Relaxed structures from a DFT study of F on O's site in amorphous InGaZnO4

They can include metastable forms and reference structures, such as a clean host or a free molecule. Learned potentials proposed many of the starting structures, and made any amorphous part.

A periodic cell (FGa24In24O95Zn24, charge +1), relaxed in r2SCAN:
168
Lattice="12.9342 0 0 0 12.9342 0 0 0 12.9342" pbc="T T T"
O 1.087 1.378 0.025
O 8.387 10.747 0.005
O 0.432 11.27 0.104
O 12.055 3.251 0.215
O 11.553 8.572 0.218
O 1.978 4.387 0.255
In 7.713 8.774 0.258
In 10.238 11.821 0.274
O 5.354 11.252 0.417
In 10.193 4.058 0.634
O 8.22 5.221 0.789
Zn 3.825 3.768 0.851
O 0.942 6.948 0.909
O 8.782 2.509 0.993
O 10.815 6.071 0.992
Zn 7.081 3.622 1.107
O 2.69 9.543 1.074
Zn 7.069 11.465 1.293
O 10.971 0.357 1.483
Ga 1.569 10.948 1.548
Zn 2.187 1.298 1.598
Zn 12.151 1.934 1.623
O 4.608 7.509 1.582
Ga 10.753 8.877 1.843
In 4.643 9.807 1.772
O 2.747 12.37 1.793
O 9.04 8.134 1.868
Zn 12.443 6.321 2.039
In 2.503 7.609 1.992
O 6.698 9.565 2.026
Ga 8.875 6.301 2.132
O 10.474 10.649 2.238
O 5.621 3.965 2.34
O 7.889 12.699 2.384
O 3.05 2.808 2.515
In 9.372 1.309 2.722
O 10.734 2.987 2.705
O 0.462 0.983 2.791
Zn 12.022 12.293 2.878
O 5.168 0.571 3.036
In 5.255 5.937 2.961
O 0.434 10.878 2.989
O 11.794 7.977 3.1
O 3.083 5.907 3.219
O 7.244 6.571 3.215
Zn 4.868 2.477 3.312
O 0.021 4.949 3.265
Ga 3.704 12.424 3.352
Zn 7.455 8.575 3.51
In 1.894 4.174 3.579
O 9.732 5.78 3.7
O 2.282 8.691 3.726
O 4.196 10.671 3.709
Ga 6.786 0.09 3.853
O 10.451 12.92 4.141
O 7.797 1.559 4.272
In 11.3 4.196 4.289
In 0.337 9.198 4.284
In 9.841 10.888 4.354
Ga 0.981 1.072 4.531
F 7.591 11.172 4.52
O 2.77 0.396 4.696
O 9.038 8.878 4.698
In 10.642 7.453 4.844
Zn 7.916 5.624 4.867
O 1.011 2.84 4.964
Zn 2.347 6.697 5.051
O 6.224 8.876 5.139
Ga 3.274 9.595 5.09
O 5.465 5.929 5.158
O 11.546 9.834 5.207
O 5.122 2.75 5.298
O 0.514 7.272 5.289
O 5.883 12.619 5.559
O 12.843 0.108 5.658
O 2.804 4.756 5.697
Ga 6.107 10.716 5.848
O 11.077 2.802 5.882
O 8.182 4.032 5.891
Ga 4.618 4.477 5.936
O 11.041 5.592 5.941
O 3.541 7.92 5.904
O 1.623 10.062 6.025
In 7.178 2.229 6.118
Ga 5.294 7.579 6.132
In 10.805 0.661 6.183
In 4.186 0.87 6.227
Zn 7.991 8.572 6.383
O 4.359 10.442 6.399
O 7.982 6.665 6.514
O 9.992 11.506 6.47
Zn 1.019 11.88 6.596
Ga 9.721 3.609 6.849
In 1.486 3.42 6.889
In 12.64 6.485 6.997
O 10.867 8.017 7.005
Ga 11.131 9.946 7.042
O 8.995 1.803 7.159
O 7.258 10.153 7.262
O 2.777 12.524 7.426
O 3.297 2.409 7.527
O 5.463 4.516 7.608
Zn 9.668 6.603 7.731
O 5.83 1.533 7.779
Ga 1.228 9.373 7.767
O 0.594 4.897 7.947
O 12.743 10.683 7.884
Zn 8.689 11.311 7.894
O 0.664 1.828 7.999
O 5.634 7.658 7.966
Ga 3.696 11.026 8.023
O 0.649 7.776 8.297
Ga 4.834 2.998 8.426
O 9.758 4.716 8.352
In 6.939 6.029 8.409
O 10.992 0.488 8.495
Zn 2.199 0.973 8.7
O 10.217 10.229 8.757
O 8.386 7.534 8.912
O 2.628 9.811 8.861
O 5.238 11.309 8.905
Zn 6.108 0.067 9.022
Zn 9.171 1.247 9.031
In 6.174 9.341 9.136
O 8.02 12.619 9.116
Ga 12.316 1.601 9.27
In 11.613 11.612 9.566
Zn 0.394 4.453 9.788
O 11.77 3.219 9.905
Ga 10.078 4.014 10.069
Zn 0.101 7.535 10.109
In 9.514 8.736 10.145
O 0.037 0.103 10.245
O 4.577 3.152 10.188
O 8.958 2.602 10.316
O 7.04 5.2 10.277
O 7.749 9.887 10.349
O 2.96 0.694 10.383
O 11.182 7.527 10.496
O 1.511 3.13 10.747
O 4.895 9.485 10.89
O 0.518 5.901 11.047
O 0.744 9.15 10.997
In 2.803 9.192 11.018
Ga 3.158 2.377 11.075
In 7.926 11.782 11.088
O 5.939 12.692 11.127
Zn 5.88 4.113 11.304
O 11.085 10.791 11.46
O 10.007 5.078 11.569
O 2.959 11.214 11.623
Ga 4.788 11.244 11.579
In 1.503 12.687 11.706
O 9.279 0.17 11.833
Zn 7.946 6.056 11.752
O 3.128 7.235 11.965
O 9.065 7.702 11.991
Zn 8.503 1.915 12.064
Ga 10.749 6.876 12.194
Ga 12.511 9.821 12.212
Zn 5.445 1.201 12.302
O 6.467 7.411 12.299
O 6.669 2.639 12.357
Ga 1.697 6.05 12.408
Ga 0.774 3.149 12.452
O 4.88 5.021 12.742
Ga 4.815 6.84 12.692
O 3.815 2.038 12.777

A periodic cell (FGa24In24O95Zn24, charge +1), relaxed in HSE06:
168
Lattice="12.9342 0 0 0 12.9342 0 0 0 12.9342" pbc="T T T"
O 1.104 1.382 0.015
O 0.457 11.264 0.107
O 12.053 3.245 0.223
O 1.963 4.398 0.242
O 11.552 8.592 0.23
In 7.722 8.75 0.283
In 10.215 11.817 0.272
O 5.35 11.238 0.443
In 10.198 4.069 0.615
Zn 3.799 3.77 0.836
O 8.232 5.228 0.793
O 0.966 6.941 0.924
O 8.801 2.526 0.986
O 10.832 6.065 0.98
Zn 7.087 3.632 1.099
O 2.707 9.543 1.108
Zn 7.088 11.439 1.299
O 10.95 0.342 1.484
Zn 2.157 1.296 1.616
Zn 12.117 1.934 1.638
O 4.604 7.498 1.598
Ga 1.577 10.944 1.556
In 4.652 9.8 1.791
O 2.733 12.375 1.817
O 9.049 8.115 1.869
Ga 10.754 8.878 1.854
Zn 12.452 6.314 2.041
In 2.51 7.613 2.006
O 6.7 9.548 2.031
Ga 8.862 6.292 2.149
O 10.449 10.643 2.245
O 5.623 3.974 2.341
O 7.859 12.727 2.365
O 3.028 2.823 2.515
In 9.362 1.305 2.716
O 10.716 2.978 2.725
O 0.444 0.988 2.803
Zn 12.015 12.286 2.872
In 5.249 5.929 2.967
O 0.422 10.858 2.978
O 5.155 0.582 3.052
O 11.789 7.975 3.11
O 3.08 5.905 3.224
O 7.235 6.561 3.223
Zn 4.849 2.49 3.307
O 0.011 4.935 3.278
Ga 3.704 12.424 3.359
Zn 7.456 8.564 3.521
In 1.887 4.182 3.591
O 9.724 5.778 3.71
O 2.278 8.689 3.733
O 4.187 10.669 3.705
Ga 6.778 0.1 3.847
O 10.437 12.907 4.146
O 7.795 1.556 4.272
In 11.284 4.196 4.291
In 0.337 9.194 4.285
In 9.854 10.88 4.37
Ga 0.981 1.08 4.535
F 7.595 11.186 4.517
O 2.77 0.403 4.696
O 9.05 8.878 4.697
In 10.644 7.454 4.84
Zn 7.915 5.612 4.881
O 1.036 2.84 4.975
Zn 2.365 6.7 5.058
O 6.232 8.88 5.146
Ga 3.273 9.592 5.09
O 5.451 5.935 5.157
O 11.562 9.846 5.209
O 5.124 2.758 5.3
O 0.532 7.28 5.29
O 5.872 12.619 5.552
O 12.842 0.124 5.662
O 2.808 4.754 5.699
O 11.059 2.794 5.867
O 8.177 4.015 5.909
Ga 4.619 4.482 5.941
O 11.059 5.614 5.926
O 3.556 7.926 5.904
Ga 6.112 10.721 5.851
O 1.627 10.061 6.029
In 7.178 2.219 6.109
Ga 5.304 7.584 6.135
In 10.804 0.651 6.172
In 4.187 0.88 6.213
Zn 7.997 8.571 6.378
O 4.361 10.44 6.386
O 7.953 6.661 6.522
O 10.002 11.496 6.481
Zn 1.007 11.875 6.587
In 1.499 3.421 6.89
Ga 9.708 3.563 6.858
In 12.656 6.488 6.979
O 10.856 8.021 6.984
Ga 11.138 9.94 7.043
O 8.991 1.77 7.145
O 7.264 10.156 7.253
O 2.778 12.529 7.407
O 3.307 2.407 7.512
O 5.446 4.534 7.615
Zn 9.675 6.554 7.687
O 5.839 1.543 7.766
Ga 1.226 9.377 7.767
O 0.61 4.905 7.926
O 12.745 10.684 7.884
Zn 8.701 11.29 7.916
O 0.678 1.849 8.013
O 5.651 7.688 7.97
Ga 3.685 11.031 7.996
O 9.796 4.675 8.339
O 0.616 7.793 8.288
Ga 4.838 3.001 8.413
In 6.923 6.053 8.426
O 11.007 0.488 8.497
Zn 2.21 0.968 8.688
O 10.24 10.219 8.772
O 8.439 7.46 8.915
O 2.629 9.817 8.85
O 5.234 11.325 8.854
Zn 6.119 0.067 9.011
Zn 9.18 1.234 9.027
In 6.142 9.386 9.123
O 8.024 12.612 9.127
Ga 12.328 1.6 9.272
In 11.62 11.613 9.565
Zn 0.423 4.456 9.773
O 11.794 3.218 9.914
Ga 10.105 4.006 10.068
Zn 0.101 7.55 10.113
In 9.505 8.707 10.12
O 0.042 0.096 10.239
O 4.573 3.127 10.172
O 8.997 2.589 10.317
O 7.005 5.218 10.278
O 7.763 9.891 10.277
O 2.938 0.69 10.385
O 11.189 7.559 10.532
O 1.516 3.135 10.756
O 4.886 9.519 10.871
O 0.561 5.915 11.02
O 0.754 9.157 11.01
In 2.804 9.208 11.008
Ga 3.151 2.369 11.07
In 7.907 11.757 11.083
O 5.931 12.671 11.135
Zn 5.846 4.115 11.297
O 11.113 10.837 11.477
O 10.008 5.08 11.56
O 2.951 11.216 11.635
Ga 4.774 11.248 11.62
Zn 7.941 6.063 11.741
In 1.493 12.687 11.706
O 9.22 0.145 11.864
O 3.135 7.259 11.967
O 9.055 7.709 11.983
Zn 8.505 1.919 12.062
Ga 10.736 6.893 12.206
Ga 12.514 9.831 12.217
Zn 5.46 1.215 12.287
O 6.676 2.653 12.349
O 6.458 7.426 12.319
Ga 1.705 6.065 12.402
Ga 0.77 3.149 12.453
O 4.864 5.032 12.741
Ga 4.812 6.846 12.702
O 3.828 2.049 12.758
O 8.377 10.715 12.922

A periodic cell (FGa24In24O95Zn24, charge -1), relaxed in r2SCAN:
168
Lattice="12.9342 0 0 0 12.9342 0 0 0 12.9342" pbc="T T T"
O 1.033 1.399 0.064
O 12.036 3.236 0.121
O 8.305 10.809 0.117
O 0.402 11.321 0.111
O 11.517 8.623 0.219
In 10.167 11.845 0.205
O 1.931 4.448 0.33
In 7.692 8.803 0.289
O 5.399 10.993 0.475
In 10.183 4.042 0.594
Zn 3.85 3.855 0.836
O 8.227 5.149 0.836
O 10.831 6.055 0.948
O 0.889 6.998 0.861
O 8.838 2.436 0.96
Zn 7.016 3.45 1.139
O 2.658 9.554 1.125
O 10.923 0.337 1.457
Zn 2.299 1.332 1.51
Zn 12.206 1.861 1.472
Ga 1.571 10.984 1.517
Zn 7.067 11.398 1.539
O 4.548 7.522 1.568
O 6.018 1.652 1.703
O 2.783 12.393 1.799
O 9.061 8.108 1.864
Ga 10.741 8.9 1.858
In 4.64 9.728 1.875
Zn 12.43 6.324 2.017
In 2.432 7.623 1.991
Ga 8.867 6.281 2.149
O 6.721 9.464 2.142
O 5.451 4.192 2.202
O 10.428 10.661 2.296
O 3.022 2.789 2.543
O 10.833 3.038 2.67
O 0.392 0.929 2.757
In 9.514 1.418 2.753
Zn 11.966 12.231 2.85
Ga 6.619 0.317 2.862
In 5.23 6.054 2.991
O 0.451 10.88 2.975
O 11.814 7.996 3.084
Zn 4.91 2.519 3.161
O 3.028 5.954 3.221
O 0.035 5.009 3.286
O 7.272 6.551 3.251
Ga 3.52 12.333 3.462
In 1.898 4.186 3.563
Zn 7.465 8.535 3.646
O 9.778 5.78 3.703
O 4.949 0.484 3.842
O 2.293 8.634 3.784
O 4.106 10.608 3.761
O 7.764 1.344 3.939
O 10.413 12.89 4.125
In 11.336 4.224 4.312
In 0.355 9.22 4.287
In 9.778 10.856 4.421
Ga 0.829 1.101 4.497
F 7.589 11.171 4.659
O 2.487 0.207 4.799
Zn 7.923 5.526 4.842
O 9.045 8.824 4.814
O 0.959 2.861 4.949
In 10.702 7.467 4.851
Zn 2.344 6.722 5.032
O 5.426 6.007 5.148
O 5.175 2.815 5.19
O 6.239 8.874 5.231
Ga 3.288 9.569 5.167
O 11.551 9.828 5.201
O 0.497 7.293 5.29
O 2.826 4.738 5.644
O 12.779 0.115 5.689
O 8.156 3.821 5.678
O 11.033 2.788 5.836
In 7.17 1.935 5.875
Ga 4.662 4.493 5.89
Ga 6.2 10.767 5.938
In 4.203 0.872 5.979
O 11.076 5.631 5.974
O 3.505 7.911 6.01
O 1.636 10.089 6.036
In 10.787 0.613 6.191
Ga 5.275 7.605 6.201
O 6.021 12.683 6.297
O 4.417 10.441 6.437
O 7.974 6.529 6.495
O 10.011 11.467 6.503
Zn 1.171 11.973 6.462
Zn 8.014 8.476 6.558
Ga 9.6 3.474 6.785
In 1.574 3.421 6.856
O 8.987 1.634 7.025
In 12.701 6.523 7.029
O 10.939 8.015 7.033
Ga 11.177 9.934 7.057
O 3.426 2.359 7.409
O 7.284 10.11 7.367
O 2.839 12.546 7.406
O 5.381 4.669 7.596
Zn 9.731 6.492 7.611
O 6.194 1.856 7.842
Ga 1.24 9.462 7.807
O 0.692 4.919 7.917
O 12.745 10.716 7.896
O 0.749 1.867 8.01
O 5.674 7.701 8.021
Zn 8.737 11.251 7.954
Ga 3.766 11.094 8.052
O 9.654 4.615 8.269
O 0.711 7.832 8.322
Zn 6.25 12.928 8.334
Ga 4.938 3.05 8.361
In 6.964 6.043 8.397
O 11.007 0.521 8.475
Zn 2.331 1.02 8.642
O 8.485 7.59 8.732
O 10.254 10.21 8.787
O 2.648 9.907 8.886
Zn 9.116 1.217 8.966
O 5.267 11.411 9.006
O 8.009 12.576 9.112
Ga 12.343 1.635 9.228
In 6.139 9.411 9.199
In 11.602 11.648 9.561
O 11.808 3.282 9.81
Zn 0.48 4.457 9.758
Ga 10.092 4.01 10.014
O 4.493 3.273 10.08
Zn 0.104 7.577 10.119
In 9.488 8.72 10.129
O 12.912 0.159 10.277
O 9.036 2.565 10.255
O 7.065 5.279 10.27
O 2.92 0.714 10.382
O 7.74 9.889 10.43
O 11.183 7.54 10.51
O 1.554 3.158 10.776
O 4.854 9.552 10.914
O 0.566 5.926 11.001
O 0.713 9.223 10.984
In 2.778 9.273 11.035
Ga 3.233 2.387 11.054
In 7.725 11.845 11.121
Zn 5.835 4.158 11.206
O 9.985 5.074 11.522
O 11.073 10.829 11.462
O 5.872 12.761 11.456
O 2.92 11.264 11.736
Ga 4.756 11.307 11.711
In 1.473 12.746 11.686
O 9.206 0.163 11.772
Zn 7.92 6.012 11.841
Zn 8.451 1.929 11.985
O 3.082 7.331 11.972
O 9.034 7.701 11.987
O 6.712 2.776 12.208
Ga 10.72 6.882 12.186
Ga 12.488 9.864 12.223
Ga 1.702 6.081 12.396
O 6.463 7.4 12.368
Ga 0.805 3.192 12.457
O 4.701 5.083 12.517
Ga 4.775 6.881 12.655
Zn 5.56 1.268 12.762
O 3.767 2.108 12.787

A periodic cell (FGa24In24O95Zn24, charge -1), relaxed in HSE06:
168
Lattice="12.9342 0 0 0 12.9342 0 0 0 12.9342" pbc="T T T"
O 1.041 1.402 0.063
O 12.041 3.237 0.129
O 8.301 10.785 0.101
O 0.428 11.317 0.116
O 11.515 8.646 0.231
In 10.142 11.845 0.196
O 1.927 4.462 0.315
In 7.706 8.787 0.315
O 5.369 11.003 0.514
In 10.191 4.053 0.577
Zn 3.837 3.858 0.817
O 8.239 5.153 0.838
O 10.849 6.05 0.932
O 0.912 6.992 0.876
O 8.865 2.45 0.951
Zn 7.021 3.451 1.128
O 2.669 9.552 1.158
O 10.901 0.318 1.46
Zn 12.176 1.854 1.472
Ga 1.574 10.975 1.531
Zn 7.068 11.386 1.535
Zn 2.223 1.322 1.575
O 4.543 7.513 1.583
O 6.032 1.665 1.702
O 2.762 12.394 1.824
O 9.069 8.089 1.861
Ga 10.742 8.899 1.871
In 4.644 9.714 1.89
Zn 12.44 6.317 2.018
In 2.437 7.625 2.006
O 6.719 9.45 2.14
O 5.437 4.204 2.19
Ga 8.852 6.273 2.163
O 10.406 10.648 2.318
O 2.998 2.798 2.546
O 10.826 3.03 2.679
O 0.38 0.937 2.77
In 9.514 1.421 2.752
Ga 6.626 0.333 2.861
Zn 11.953 12.219 2.85
In 5.221 6.045 2.995
O 0.433 10.86 2.97
Zn 4.897 2.524 3.14
O 11.806 7.988 3.096
O 3.022 5.954 3.231
O 0.033 4.991 3.294
O 7.261 6.542 3.256
Ga 3.535 12.326 3.464
In 1.898 4.19 3.58
O 9.771 5.779 3.707
Zn 7.461 8.528 3.653
O 4.952 0.489 3.83
O 2.279 8.634 3.79
O 4.1 10.599 3.76
O 7.775 1.356 3.939
O 10.406 12.885 4.133
In 11.325 4.226 4.304
In 0.348 9.213 4.29
In 9.786 10.851 4.436
Ga 0.84 1.099 4.506
F 7.593 11.164 4.67
O 2.504 0.217 4.791
O 9.053 8.819 4.811
Zn 7.928 5.53 4.856
In 10.699 7.467 4.853
O 0.992 2.851 4.961
Zn 2.349 6.723 5.04
O 5.41 6.012 5.145
O 5.182 2.823 5.181
O 6.245 8.868 5.242
Ga 3.278 9.568 5.166
O 11.557 9.828 5.207
O 0.503 7.295 5.296
O 2.828 4.733 5.649
O 12.78 0.126 5.694
O 8.171 3.821 5.685
O 11.033 2.787 5.817
In 7.18 1.958 5.863
Ga 4.661 4.494 5.887
Ga 6.197 10.766 5.943
In 4.208 0.882 5.959
O 11.085 5.641 5.957
O 3.509 7.915 6.007
O 1.631 10.081 6.04
In 10.789 0.609 6.183
Ga 5.272 7.608 6.203
O 5.997 12.679 6.283
O 4.415 10.431 6.428
O 7.951 6.527 6.513
Zn 8.009 8.476 6.549
O 10.021 11.459 6.511
Zn 1.146 11.959 6.479
Ga 9.614 3.463 6.783
In 1.584 3.418 6.86
O 8.999 1.629 7.011
In 12.703 6.518 7.015
O 10.926 8.011 7.021
Ga 11.18 9.925 7.061
O 3.438 2.35 7.39
O 7.285 10.111 7.364
O 2.826 12.536 7.396
O 5.379 4.672 7.591
Zn 9.72 6.475 7.603
O 6.203 1.86 7.81
Ga 1.239 9.45 7.804
O 0.696 4.92 7.899
O 12.748 10.71 7.898
O 0.764 1.883 8.024
O 5.674 7.722 8.024
Ga 3.757 11.09 8.031
Zn 8.746 11.23 7.971
Ga 4.947 3.046 8.34
O 9.698 4.597 8.263
O 0.673 7.837 8.313
Zn 6.264 12.924 8.304
In 6.94 6.067 8.411
O 11.024 0.519 8.476
Zn 2.341 1.008 8.632
O 8.494 7.564 8.739
O 10.273 10.204 8.802
O 2.651 9.893 8.873
Zn 9.126 1.21 8.956
O 5.262 11.411 8.969
O 8.009 12.578 9.106
Ga 12.358 1.631 9.232
In 6.124 9.438 9.193
In 11.614 11.648 9.559
Zn 0.5 4.461 9.75
O 11.828 3.276 9.817
Ga 10.115 4.002 10.013
O 4.494 3.254 10.054
Zn 0.097 7.591 10.126
In 9.476 8.706 10.118
O 9.067 2.557 10.25
O 12.925 0.148 10.27
O 7.041 5.297 10.268
O 2.901 0.72 10.384
O 7.752 9.906 10.376
O 11.179 7.566 10.534
O 1.558 3.166 10.785
O 4.853 9.572 10.908
Ga 3.23 2.389 11.043
O 0.599 5.941 10.981
O 0.722 9.226 11
In 2.781 9.284 11.02
In 7.712 11.837 11.107
Zn 5.813 4.156 11.195
O 9.99 5.074 11.513
O 11.101 10.872 11.476
O 5.873 12.734 11.478
O 2.915 11.264 11.729
Ga 4.746 11.299 11.748
In 1.474 12.751 11.692
O 9.165 0.149 11.788
Zn 7.911 6.023 11.836
Zn 8.456 1.938 11.978
O 3.089 7.355 11.973
O 9.025 7.709 11.982
O 6.717 2.785 12.198
Ga 10.708 6.895 12.193
Ga 12.493 9.877 12.231
Ga 1.711 6.097 12.389
O 6.46 7.418 12.393
Ga 0.81 3.193 12.462
O 4.694 5.101 12.504
Ga 4.773 6.89 12.66
Zn 5.558 1.285 12.755
O 3.779 2.129 12.764
